Relaxed structures: CaFI on GeH

In the stack, the two sheets are strained by up to about 3% to share a cell.

The stack (Ca22F22Ge24H24I22), relaxed in r2SCAN+rVV10:
114
Lattice="12.3055 0 0 -3.8866 13.8616 0 0 0 26.5619" pbc="T T F"
H 0.005 0.005 7.011
H 4.102 0.004 7.011
H 8.205 0.005 7.008
H 2.112 3.471 7.008
H 6.209 3.47 7.01
H 10.312 3.474 7.005
H 0.112 6.941 7.009
H 4.216 6.938 7.011
H 8.314 6.937 7.013
H -1.888 10.401 7.014
H 2.215 10.403 7.011
H 6.318 10.403 7.014
Ge 0.005 0.006 8.549
Ge 4.102 0.001 8.549
Ge 8.208 0.007 8.545
Ge 2.113 3.471 8.545
Ge 6.208 3.466 8.548
Ge 10.315 3.473 8.541
Ge 0.115 6.938 8.546
Ge 4.217 6.936 8.549
Ge 8.314 6.931 8.551
Ge -1.888 10.397 8.553
Ge 2.218 10.403 8.55
Ge 6.319 10.401 8.553
Ge 2.063 1.147 9.267
Ge 6.161 1.14 9.264
Ge 10.268 1.148 9.253
Ge 0.072 4.611 9.251
Ge 4.17 4.611 9.266
Ge 8.269 4.604 9.263
Ge -1.931 8.07 9.271
Ge 2.177 8.076 9.265
Ge 6.274 8.076 9.272
Ge 0.171 11.538 9.272
Ge 4.278 11.544 9.267
Ge 8.377 11.542 9.273
H 6.16 1.144 10.802
H 2.063 1.156 10.806
H 10.263 1.155 10.788
H 0.076 4.616 10.786
H 4.174 4.62 10.804
H 8.273 4.606 10.801
H -1.927 8.076 10.811
H 2.181 8.08 10.803
H 6.278 8.082 10.812
H 0.171 11.544 10.812
H 4.274 11.549 10.805
H 8.378 11.549 10.813
I 10.77 0.795 13.721
I 7.061 2.071 13.697
I 3.336 3.313 13.69
I -0.377 4.58 13.725
I 8.227 5.855 13.7
I 4.513 7.099 13.681
I 0.8 8.363 13.694
I 9.405 9.625 13.688
I 5.703 10.878 13.69
I 1.994 12.146 13.683
I -1.72 13.394 13.689
Ca 4.609 0.8 15.362
Ca 0.902 2.06 15.368
Ca 9.494 3.322 15.37
Ca 5.785 4.583 15.363
Ca 2.076 5.842 15.365
Ca -1.636 7.104 15.366
Ca 6.962 8.363 15.363
Ca 3.253 9.622 15.362
Ca -0.457 10.882 15.363
Ca 8.142 12.14 15.365
Ca 4.432 13.401 15.365
F 0.311 0.171 16.644
F 6.461 0.172 16.647
F 2.755 1.429 16.648
F 8.906 1.429 16.644
F 5.196 2.692 16.641
F 1.49 3.95 16.645
F 3.931 5.211 16.647
F 10.081 5.212 16.645
F 6.373 6.472 16.643
F 2.666 7.731 16.64
F -1.045 8.993 16.642
F 5.107 8.992 16.647
F 1.4 10.252 16.648
F 7.552 10.25 16.643
F -2.311 11.513 16.65
F 3.842 11.514 16.64
F 0.135 12.771 16.642
F 11.349 2.692 16.652
F 7.64 3.951 16.65
F 0.223 6.473 16.651
F 8.818 7.732 16.651
F 6.286 12.77 16.651
Ca 10.762 0.801 17.926
Ca 7.052 2.061 17.927
Ca 3.343 3.321 17.928
Ca -0.368 4.582 17.927
Ca 8.228 5.842 17.927
Ca 4.518 7.102 17.928
Ca 0.809 8.362 17.927
Ca 9.405 9.622 17.927
Ca 5.697 10.882 17.927
Ca 1.988 12.143 17.928
Ca -1.721 13.402 17.927
I 4.609 0.801 19.595
I 0.899 2.061 19.595
I 9.495 3.321 19.595
I 5.785 4.581 19.594
I 2.077 5.842 19.595
I -1.633 7.102 19.595
I 6.963 8.361 19.595
I 3.253 9.622 19.594
I -0.455 10.882 19.595
I 8.141 12.143 19.595
I 4.431 13.402 19.595
